Relaxed structures from a DFT study of one Li atom on free-standing monolayer 1H-WSe2 with two Se vacancies, one in each face and as close as they can be

They can include metastable forms and reference structures, such as a clean host or a free molecule. Learned potentials proposed many of the starting structures, and made any amorphous part.

A slab (LiSe52W27, net moment 1 μB), relaxed in r2SCAN+rVV10:
80
Lattice="14.8463 8.5715 0 -14.8463 8.5715 0 0 0 17" pbc="T T F"
Se -1.603 2.709 6.134
Se 1.601 2.709 6.134
Se -4.933 2.852 6.086
Se 4.931 2.852 6.086
Se -9.918 5.728 6.073
Se -6.6 5.72 6.082
Se -3.287 5.678 6.086
Se -0.001 5.664 6.112
Se 3.284 5.678 6.086
Se 6.597 5.719 6.082
Se 9.916 5.728 6.073
Se -11.653 8.579 6.076
Se -8.28 8.579 6.08
Se -4.947 8.573 6.084
Se -1.65 8.567 6.085
Se 1.648 8.567 6.085
Se 4.944 8.573 6.084
Se 8.277 8.579 6.08
Se 11.651 8.579 6.075
Se -6.598 11.432 6.077
Se 6.595 11.433 6.077
Se -3.276 11.466 6.075
Se -0.001 11.459 6.078
Se 3.274 11.466 6.075
Se -1.572 14.417 6.085
Se 1.572 14.416 6.084
W -6.598 3.809 7.743
W 6.596 3.809 7.743
W -11.57 6.695 7.741
W -8.265 6.671 7.741
W -4.94 6.658 7.748
W 4.937 6.658 7.747
W 8.262 6.672 7.74
W 11.568 6.695 7.741
W -9.944 9.523 7.747
W -6.611 9.524 7.741
W -3.295 9.547 7.741
W -0.001 9.537 7.742
W 3.292 9.548 7.74
W 6.609 9.524 7.741
W 9.94 9.524 7.746
W -4.94 12.396 7.737
W -1.624 12.442 7.737
W 1.623 12.443 7.737
W 4.937 12.396 7.738
W 0 15.568 7.737
W -0.002 3.737 7.768
W -3.289 3.772 7.757
W 3.286 3.773 7.757
W -1.661 6.654 7.753
W 1.659 6.654 7.753
W -13.363 9.299 7.762
W 13.361 9.297 7.762
Se -1.64 2.696 9.399
Se 1.637 2.697 9.399
Se -6.607 5.719 9.405
Se -3.297 5.688 9.419
Se -0.001 5.713 9.406
Se 3.295 5.689 9.419
Se 6.604 5.719 9.403
Se 9.915 5.724 9.405
Se -11.635 8.562 9.423
Se -8.275 8.576 9.404
Se -4.948 8.58 9.4
Se -1.654 8.585 9.404
Se 1.652 8.585 9.403
Se 4.946 8.581 9.4
Se 8.272 8.576 9.404
Se 11.632 8.562 9.422
Se -9.897 11.42 9.41
Se -6.592 11.433 9.402
Se 6.59 11.433 9.402
Se 9.894 11.42 9.41
Se -3.275 11.471 9.4
Se -0.001 11.464 9.398
Se 3.274 11.47 9.4
Se 4.929 14.295 9.405
Se -1.57 14.413 9.39
Se 1.57 14.413 9.391
Li -0.009 3.752 10.928

A slab (LiSe52W27, net moment 1 μB), relaxed in r2SCAN+rVV10:
80
Lattice="14.8463 8.5715 0 -14.8463 8.5715 0 0 0 17" pbc="T T F"
Se -1.612 2.813 6.43
Se -4.936 2.878 6.444
Se -9.912 5.748 6.444
Se -6.602 5.746 6.447
Se -3.293 5.724 6.445
Se 0.001 5.721 6.444
Se -1.65 8.599 6.448
Se 1.653 8.59 6.448
Se 8.291 8.602 6.45
Se 0.003 11.468 6.446
Se 3.29 11.466 6.445
Se 6.6 11.451 6.447
Se 1.61 14.378 6.431
Se 1.575 2.746 6.464
Se 4.92 2.865 6.456
Se 3.283 5.695 6.453
Se 6.605 5.736 6.453
Se 9.937 5.761 6.451
Se -11.7 8.599 6.463
Se -8.294 8.605 6.453
Se -4.953 8.608 6.452
Se 4.956 8.586 6.452
Se 11.684 8.622 6.455
Se -6.597 11.46 6.453
Se -3.272 11.489 6.45
Se -1.557 14.417 6.457
W 1.362 0.805 8.124
W -1.406 0.943 8.089
W -6.593 3.835 8.109
W -3.28 3.808 8.105
W -0.018 3.802 8.108
W 3.258 3.778 8.116
W 6.588 3.828 8.115
W -11.582 6.692 8.109
W -8.264 6.695 8.111
W -4.943 6.691 8.11
W -1.646 6.683 8.108
W 1.645 6.675 8.111
W 4.941 6.673 8.113
W 8.273 6.696 8.112
W 11.608 6.727 8.104
W -9.967 9.54 8.116
W 6.619 9.543 8.111
W -6.618 9.551 8.113
W -3.293 9.569 8.111
W 0.004 9.553 8.11
W 3.301 9.553 8.11
W 9.956 9.558 8.108
W -4.932 12.425 8.112
W 1.637 12.436 8.106
W 4.944 12.413 8.108
W -1.612 12.453 8.109
W 0.098 15.493 8.091
Se -1.61 2.807 9.773
Se 1.568 2.756 9.768
Se -4.935 2.881 9.77
Se 4.923 2.867 9.776
Se -9.912 5.746 9.774
Se -6.601 5.744 9.771
Se -3.291 5.722 9.77
Se -0.002 5.721 9.774
Se 3.282 5.7 9.774
Se 6.606 5.738 9.773
Se 9.94 5.763 9.768
Se -11.695 8.588 9.769
Se -8.29 8.601 9.774
Se -4.951 8.605 9.769
Se -1.649 8.597 9.771
Se 1.653 8.591 9.772
Se 4.956 8.589 9.769
Se 8.292 8.603 9.771
Se 11.698 8.626 9.752
Se -6.595 11.46 9.773
Se -3.271 11.488 9.772
Se 0.006 11.466 9.771
Se 3.289 11.468 9.771
Se 6.6 11.453 9.77
Se -1.548 14.428 9.753
Se 1.607 14.382 9.775
Li 14.564 8.44 10.57
